Relaxed structures: I4/mmm K2HgO2(101) on I4/mmm Rb2HgO2(110)

3 cells of K2HgO2(101) on 2 of Rb2HgO2(110), with [1-1-1] along [1-1-1]; the film is strained by +2.8% and −4.4% in the plane and +0.9% along its normal. The learned potential PET-MAD placed the film on the substrate, for up to three pairs of terminations. DFT then relaxed up to 6 Å on each side of the interface, with the rest of the substrate held and the rest of the film rigid, and the same atoms of each slab alone.

The interface (29 Hg, 30 K, 58 O and 28 Rb atoms), relaxed in r2SCAN+rVV10:
145
Lattice="2.8901 7.1313 0 -8.6702 7.1313 0 0 0 50.4" pbc="T T F"
Rb -2.894 2.426 6.68
Rb -0.002 4.703 6.684
Hg -2.891 7.129 6.744
Hg 2.889 7.129 6.744
Rb -5.784 9.557 6.68
Rb -2.891 11.834 6.684
O -0.006 1.966 6.756
O -2.892 5.162 6.757
O -2.896 9.097 6.756
O -5.782 12.293 6.757
O -5.781 5.163 9.547
O -0.001 5.163 9.547
O -5.789 9.1 9.542
O -0.009 9.1 9.542
Rb -0.003 2.396 9.615
Rb -2.892 4.737 9.615
Hg -5.782 7.131 9.551
Hg -0.002 7.131 9.551
Rb -2.894 9.527 9.615
Rb -5.782 11.868 9.615
Hg 0 0 12.492
O 0 1.984 12.492
Rb -2.89 2.386 12.492
Rb 0 4.745 12.492
O -2.89 5.147 12.492
Hg -2.89 7.131 12.492
O -2.89 9.115 12.492
Rb -5.78 9.518 12.492
Rb -2.89 11.876 12.492
O -5.78 12.279 12.492
Rb 0 2.386 15.382
Rb -2.89 4.745 15.382
O -5.78 5.147 15.382
O 0 5.147 15.382
Hg -5.78 7.131 15.382
Hg 0 7.131 15.382
O -5.78 9.115 15.382
O 0 9.115 15.382
Rb -2.89 9.518 15.382
Rb -5.78 11.876 15.382
Hg 0 0 18.272
O 0 1.984 18.272
Rb -2.89 2.386 18.272
Rb 0 4.745 18.272
O -2.89 5.147 18.272
Hg -2.89 7.131 18.272
O -2.89 9.115 18.272
Rb -5.78 9.518 18.272
Rb -2.89 11.876 18.272
O -5.78 12.279 18.272
O 0.005 5.137 21.145
O -5.777 9.086 21.122
Rb -5.736 11.916 21.111
Rb -0.023 2.348 21.162
Rb -2.911 4.667 21.181
O -5.759 5.151 21.234
Hg -5.76 7.114 21.194
Hg -0.012 7.106 21.189
Rb -2.873 9.54 21.189
O -0.016 9.065 21.254
Rb -5.776 9.694 23.799
Rb 0.058 4.779 23.89
O -2.798 5.066 24.019
Hg -2.944 7.029 23.959
O -3.101 8.972 24.048
O -5.836 12.331 23.962
O 0.15 2.012 24.063
Hg -8.612 7.157 24.077
Rb -0.03 9.367 24.44
Rb -2.906 11.658 24.52
K -5.298 7.617 26.468
K 0.337 2.62 26.567
K -2.548 5.121 26.625
O -1.131 10.296 27.046
O -6.739 5.632 27.1
O 1.672 7.892 27.186
Hg -2.207 8.732 27.513
Hg -4.995 11.211 27.475
Hg 0.658 6.278 27.569
O -6.091 9.608 27.925
O -0.414 4.673 28.029
O -3.303 7.163 28.056
K -2.029 2.665 28.848
K -7.75 7.446 28.793
K -4.853 5.075 28.853
K 1.174 3.712 30.033
K -4.626 8.5 30.041
K -1.732 6.101 30.069
O -0.42 1.692 30.798
O -3.324 4.079 30.826
O -6.223 6.46 30.803
Hg 1.412 7.24 31.313
Hg -1.491 9.626 31.333
Hg -4.384 12.005 31.318
O 0.36 5.651 31.815
O -2.53 8.028 31.815
O -5.42 10.405 31.815
K -1.279 3.643 32.521
K -4.169 6.021 32.521
K -7.059 8.398 32.521
K 1.796 4.593 33.806
K -1.094 6.971 33.806
K -3.985 9.348 33.806
O 0.159 2.585 34.512
O -2.731 4.962 34.512
O -5.621 7.339 34.512
Hg -0.882 0.974 35.04
Hg -3.772 3.351 35.04
Hg -6.662 5.728 35.04
O 0.972 6.49 35.565
O -1.918 8.867 35.565
O -4.808 11.244 35.565
K -0.667 4.483 36.272
K -3.557 6.86 36.272
K -6.447 9.237 36.272
K -0.482 7.81 37.556
K -3.372 10.187 37.556
K -6.262 12.564 37.556
O 0.771 3.424 38.263
O -2.119 5.801 38.263
O -5.009 8.178 38.263
Hg -0.27 1.813 38.79
Hg -3.16 4.19 38.79
Hg -6.05 6.567 38.79
O 1.549 7.354 39.271
O -1.341 9.731 39.271
O -4.232 12.108 39.271
K -0.018 5.354 40.065
K -2.908 7.731 40.065
K -5.798 10.108 40.065
K 0.221 8.746 41.236
K -2.669 11.123 41.236
K -5.559 13.501 41.236
O 1.563 4.363 42.21
O -1.327 6.74 42.21
O -4.217 9.117 42.21
Hg 0.444 2.749 42.585
Hg -2.446 5.126 42.585
Hg -5.336 7.503 42.585
O -0.636 1.15 42.861
O -3.526 3.527 42.861
O -6.416 5.904 42.861
K 0.824 6.408 43.687
K -2.066 8.785 43.687
K -4.956 11.162 43.687

The strained slab of I4/mmm K2HgO2(101) alone (15 Hg, 30 K and 30 O atoms), relaxed in r2SCAN+rVV10:
75
Lattice="2.8901 7.1313 0 -8.6702 7.1313 0 0 0 30.72" pbc="T T F"
K 0.297 2.662 6.762
K -2.592 5.04 6.76
K -5.482 7.418 6.762
O 1.768 7.916 7.559
O -1.122 10.294 7.558
O -4.012 12.672 7.558
Hg 0.685 6.323 7.842
Hg -2.204 8.701 7.841
Hg -5.095 11.079 7.841
O -0.437 4.711 8.19
O -3.326 7.088 8.189
O -6.217 9.467 8.189
K -1.994 2.684 9.186
K -4.884 5.061 9.185
K -7.773 7.439 9.185
K 1.148 3.721 10.335
K -1.742 6.097 10.336
K -4.632 8.475 10.336
O -0.429 1.711 11.15
O -3.319 4.088 11.151
O -6.209 6.465 11.15
Hg 1.402 7.254 11.646
Hg -1.488 9.632 11.646
Hg -4.378 12.008 11.646
O 0.357 5.655 12.127
O -2.533 8.032 12.127
O -5.423 10.409 12.127
K -1.282 3.647 12.833
K -4.172 6.025 12.833
K -7.062 8.402 12.833
K 1.793 4.597 14.118
K -1.097 6.975 14.118
K -3.987 9.352 14.118
O 0.156 2.589 14.825
O -2.733 4.966 14.825
O -5.624 7.343 14.825
Hg -0.884 0.978 15.352
Hg -3.774 3.355 15.352
Hg -6.664 5.732 15.352
O 0.97 6.494 15.877
O -1.92 8.871 15.877
O -4.81 11.248 15.877
K -0.669 4.487 16.584
K -3.559 6.864 16.584
K -6.449 9.241 16.584
K -0.484 7.814 17.868
K -3.375 10.191 17.868
K -6.265 12.568 17.868
O 0.769 3.428 18.575
O -2.121 5.805 18.575
O -5.011 8.182 18.575
Hg -0.272 1.817 19.103
Hg -3.162 4.194 19.103
Hg -6.052 6.571 19.103
O 1.546 7.358 19.583
O -1.344 9.735 19.583
O -4.234 12.113 19.583
K -0.02 5.358 20.377
K -2.91 7.735 20.377
K -5.8 10.112 20.377
K 0.218 8.75 21.548
K -2.672 11.127 21.548
K -5.562 13.505 21.548
O 1.561 4.367 22.522
O -1.329 6.744 22.522
O -4.219 9.121 22.522
Hg 0.442 2.753 22.898
Hg -2.448 5.13 22.898
Hg -5.338 7.507 22.898
O -0.638 1.154 23.173
O -3.528 3.531 23.173
O -6.418 5.908 23.173
K 0.822 6.412 24
K -2.068 8.789 24
K -4.958 11.166 24
